Relaxed structures: C2/m NbAs2(20-1) on Fm-3m Xe(111)

7 cells of NbAs2(20-1) on 10 of Xe(111), with [1-32] along [10-1]; the film is strained by +2.2% and −2.9% in the plane and +0.5% along its normal. The learned potential PET-MAD placed the film on the substrate, for up to three pairs of terminations. DFT then relaxed up to 6 Å on each side of the interface, with the rest of the substrate held and the rest of the film rigid, and the same atoms of each slab alone.

The interface (84 As, 42 Nb and 60 Xe atoms), relaxed in r2SCAN+rVV10:
186
Lattice="-8.6563 0 0 -2.1641 -18.7415 0 0 0 48" pbc="T T F"
Xe -8.665 -17.501 7.23
Xe -4.337 -17.501 7.23
Xe -6.501 -13.753 7.23
Xe -2.173 -13.753 7.23
Xe -8.665 -10.004 7.23
Xe -4.337 -10.004 7.23
Xe -6.501 -6.256 7.23
Xe -2.173 -6.256 7.23
Xe -8.665 -2.508 7.23
Xe -4.337 -2.508 7.23
Xe -6.504 -16.244 10.843
Xe -2.176 -16.244 10.843
Xe -8.668 -12.495 10.843
Xe -4.34 -12.495 10.843
Xe -6.504 -8.747 10.843
Xe -2.176 -8.747 10.843
Xe -8.668 -4.999 10.843
Xe -4.34 -4.999 10.843
Xe -6.504 -1.25 10.843
Xe -2.176 -1.25 10.843
Xe -8.656 -14.993 14.453
Xe -4.328 -14.993 14.453
Xe -6.492 -11.245 14.453
Xe -2.164 -11.245 14.453
Xe -8.656 -7.497 14.453
Xe -4.328 -7.497 14.453
Xe -6.492 -3.748 14.453
Xe -2.164 -3.748 14.453
Xe -4.328 0 14.453
Xe 0 0 14.453
Xe -8.656 -17.492 17.987
Xe -4.328 -17.492 17.987
Xe -6.492 -13.744 17.987
Xe -2.164 -13.744 17.987
Xe -8.656 -9.995 17.987
Xe -4.328 -9.995 17.987
Xe -6.492 -6.247 17.987
Xe -2.164 -6.247 17.987
Xe -8.656 -2.499 17.987
Xe -4.328 -2.499 17.987
Xe -2.052 -8.794 21.546
Xe -6.498 -16.287 21.598
Xe -2.196 -16.285 21.606
Xe -8.609 -12.556 21.568
Xe -4.294 -12.579 21.565
Xe -6.4 -8.802 21.57
Xe -8.59 -5.039 21.584
Xe -4.247 -5.034 21.565
Xe -6.512 -1.287 21.588
Xe -2.2 -1.29 21.639
Xe -6.374 -11.332 25.123
Xe -2.066 -11.344 25.134
Xe -3.998 -7.571 25.096
Xe -6.336 -3.776 25.108
Xe -8.8 -15.044 25.166
Xe -8.366 -7.518 25.177
Xe -1.995 -3.8 25.207
Xe -4.468 -0.035 25.205
Xe -4.444 -15.135 25.25
Xe -0.083 -0.025 25.319
As -5.244 -18.236 28.836
As -7.412 -15.565 28.83
As -9.589 -12.895 28.815
As -3.108 -10.212 28.825
As -5.272 -7.528 28.837
As -7.425 -4.856 28.825
As -0.921 -2.179 28.825
As -8.713 -18.605 28.929
As -2.228 -15.922 28.91
As -4.404 -13.232 28.911
As -2.236 -5.225 28.938
As -4.39 -2.543 28.902
As -6.575 -10.559 28.968
As -8.737 -7.897 28.994
Nb -2.623 -18.413 29.604
Nb -4.785 -15.73 29.602
Nb -6.961 -13.06 29.607
Nb -9.141 -10.392 29.612
Nb -2.65 -7.707 29.613
Nb -4.799 -5.021 29.61
Nb -6.954 -2.349 29.608
Nb -7.013 -17.42 30.73
Nb -9.184 -14.745 30.725
Nb -2.697 -12.069 30.727
Nb -4.859 -9.386 30.736
Nb -7.019 -6.704 30.736
Nb -0.527 -4.029 30.728
Nb -2.688 -1.355 30.726
As -9.649 -17.237 31.278
As -3.156 -14.563 31.282
As -5.321 -11.891 31.281
As -7.496 -9.209 31.275
As -1.011 -6.519 31.276
As -3.164 -3.844 31.281
As -5.318 -1.175 31.28
As -4.373 -17.576 31.513
As -6.54 -14.901 31.514
As -8.714 -12.231 31.518
As -2.225 -9.553 31.522
As -4.385 -6.866 31.522
As -6.544 -4.185 31.519
As -8.705 -1.511 31.517
As -6.786 -17.284 33.444
As -8.95 -14.606 33.443
As -2.459 -11.929 33.443
As -4.625 -9.252 33.446
As -6.789 -6.574 33.446
As -8.951 -3.896 33.444
As -2.458 -1.219 33.443
As -10.188 -17.619 33.653
As -3.695 -14.941 33.653
As -5.86 -12.264 33.653
As -8.024 -9.587 33.653
As -1.531 -6.909 33.653
As -3.695 -4.232 33.653
As -5.859 -1.555 33.653
Nb -4.142 -17.455 34.263
Nb -6.306 -14.778 34.263
Nb -8.47 -12.101 34.263
Nb -1.978 -9.423 34.263
Nb -4.142 -6.746 34.263
Nb -6.306 -4.069 34.263
Nb -8.47 -1.391 34.263
Nb -8.544 -16.436 35.377
Nb -2.052 -13.758 35.377
Nb -4.216 -11.081 35.377
Nb -6.38 -8.404 35.377
Nb -8.544 -5.726 35.377
Nb -2.052 -3.049 35.377
Nb -4.216 -0.372 35.377
As -2.502 -16.268 35.985
As -4.666 -13.591 35.985
As -6.83 -10.914 35.985
As -8.994 -8.236 35.985
As -2.502 -5.559 35.985
As -4.666 -2.882 35.985
As -6.83 -0.204 35.985
As -5.905 -16.611 36.202
As -8.069 -13.934 36.202
As -1.576 -11.257 36.202
As -3.74 -8.579 36.202
As -5.905 -5.902 36.202
As -8.069 -3.225 36.202
As -1.576 -0.547 36.202
As -8.335 -16.332 38.094
As -1.843 -13.655 38.094
As -4.007 -10.977 38.094
As -6.171 -8.3 38.094
As -8.335 -5.623 38.094
As -1.843 -2.945 38.094
As -4.007 -0.268 38.094
As -3.067 -16.637 38.307
As -5.232 -13.96 38.307
As -7.396 -11.283 38.307
As -9.56 -8.605 38.307
As -3.067 -5.928 38.307
As -5.232 -3.251 38.307
As -7.396 -0.573 38.307
Nb -5.669 -16.481 38.906
Nb -7.833 -13.804 38.906
Nb -1.341 -11.126 38.906
Nb -3.505 -8.449 38.906
Nb -5.669 -5.771 38.906
Nb -7.833 -3.094 38.906
Nb -1.341 -0.417 38.906
Nb -7.93 -18.176 40.017
Nb -10.094 -15.499 40.017
Nb -3.602 -12.822 40.017
Nb -5.766 -10.144 40.017
Nb -7.93 -7.467 40.017
Nb -1.438 -4.79 40.017
Nb -3.602 -2.112 40.017
As -10.475 -18.003 40.648
As -3.983 -15.325 40.648
As -6.147 -12.648 40.648
As -8.311 -9.97 40.648
As -1.819 -7.293 40.648
As -3.983 -4.616 40.648
As -6.147 -1.938 40.648
As -5.342 -18.37 40.788
As -7.506 -15.693 40.788
As -9.67 -13.016 40.788
As -3.178 -10.338 40.788
As -5.342 -7.661 40.788
As -7.506 -4.984 40.788
As -1.014 -2.306 40.788

The strained slab of C2/m NbAs2(20-1) alone (84 As and 42 Nb atoms), relaxed in r2SCAN+rVV10:
126
Lattice="-8.6563 0 0 -2.1641 -18.7415 0 0 0 25.6" pbc="T T F"
As -5.274 -18.251 6.801
As -7.438 -15.574 6.801
As -9.603 -12.897 6.801
As -3.11 -10.219 6.801
As -5.274 -7.542 6.801
As -7.438 -4.865 6.801
As -0.946 -2.187 6.801
As -8.74 -18.607 6.918
As -2.248 -15.929 6.918
As -4.412 -13.252 6.918
As -6.576 -10.575 6.918
As -8.74 -7.897 6.918
As -2.247 -5.22 6.918
As -4.412 -2.543 6.918
Nb -2.649 -18.421 7.586
Nb -4.813 -15.744 7.586
Nb -6.977 -13.067 7.586
Nb -9.141 -10.389 7.586
Nb -2.649 -7.712 7.586
Nb -4.813 -5.035 7.586
Nb -6.977 -2.357 7.586
Nb -7.033 -17.425 8.711
Nb -9.197 -14.748 8.711
Nb -2.704 -12.07 8.711
Nb -4.869 -9.393 8.711
Nb -7.033 -6.715 8.711
Nb -0.54 -4.038 8.711
Nb -2.704 -1.361 8.711
As -9.669 -17.244 9.257
As -3.177 -14.566 9.257
As -5.341 -11.889 9.257
As -7.505 -9.212 9.257
As -1.013 -6.534 9.257
As -3.177 -3.857 9.257
As -5.341 -1.18 9.257
As -4.394 -17.584 9.495
As -6.558 -14.906 9.495
As -8.723 -12.229 9.495
As -2.23 -9.552 9.495
As -4.394 -6.875 9.495
As -6.558 -4.197 9.495
As -8.723 -1.52 9.495
As -6.801 -17.29 11.424
As -8.965 -14.612 11.424
As -2.472 -11.935 11.424
As -4.636 -9.258 11.424
As -6.801 -6.58 11.424
As -8.965 -3.903 11.424
As -2.472 -1.226 11.424
As -10.201 -17.625 11.633
As -3.709 -14.947 11.633
As -5.873 -12.27 11.633
As -8.037 -9.593 11.633
As -1.545 -6.915 11.633
As -3.709 -4.238 11.633
As -5.873 -1.561 11.633
Nb -4.155 -17.461 12.242
Nb -6.319 -14.784 12.242
Nb -8.483 -12.107 12.242
Nb -1.991 -9.429 12.242
Nb -4.155 -6.752 12.242
Nb -6.319 -4.075 12.242
Nb -8.483 -1.397 12.242
Nb -8.558 -16.442 13.357
Nb -2.065 -13.764 13.357
Nb -4.229 -11.087 13.357
Nb -6.394 -8.41 13.357
Nb -8.558 -5.732 13.357
Nb -2.065 -3.055 13.357
Nb -4.229 -0.378 13.357
As -2.515 -16.274 13.965
As -4.679 -13.597 13.965
As -6.844 -10.92 13.965
As -9.008 -8.242 13.965
As -2.515 -5.565 13.965
As -4.679 -2.888 13.965
As -6.844 -0.21 13.965
As -5.918 -16.617 14.181
As -8.082 -13.94 14.181
As -1.59 -11.263 14.181
As -3.754 -8.585 14.181
As -5.918 -5.908 14.181
As -8.082 -3.231 14.181
As -1.59 -0.553 14.181
As -8.349 -16.338 16.073
As -1.857 -13.661 16.073
As -4.021 -10.983 16.073
As -6.185 -8.306 16.073
As -8.349 -5.629 16.073
As -1.857 -2.951 16.073
As -4.021 -0.274 16.073
As -3.081 -16.643 16.287
As -5.245 -13.966 16.287
As -7.409 -11.289 16.287
As -9.573 -8.611 16.287
As -3.081 -5.934 16.287
As -5.245 -3.257 16.287
As -7.409 -0.579 16.287
Nb -5.683 -16.487 16.886
Nb -7.847 -13.81 16.886
Nb -1.355 -11.132 16.886
Nb -3.519 -8.455 16.886
Nb -5.683 -5.777 16.886
Nb -7.847 -3.1 16.886
Nb -1.355 -0.423 16.886
Nb -7.943 -18.182 17.997
Nb -10.107 -15.505 17.997
Nb -3.615 -12.828 17.997
Nb -5.779 -10.15 17.997
Nb -7.943 -7.473 17.997
Nb -1.451 -4.796 17.997
Nb -3.615 -2.118 17.997
As -10.489 -18.009 18.627
As -3.996 -15.331 18.627
As -6.16 -12.654 18.627
As -8.324 -9.976 18.627
As -1.832 -7.299 18.627
As -3.996 -4.622 18.627
As -6.16 -1.944 18.627
As -5.355 -18.376 18.768
As -7.519 -15.699 18.768
As -9.684 -13.022 18.768
As -3.191 -10.344 18.768
As -5.355 -7.667 18.768
As -7.519 -4.99 18.768
As -1.027 -2.312 18.768
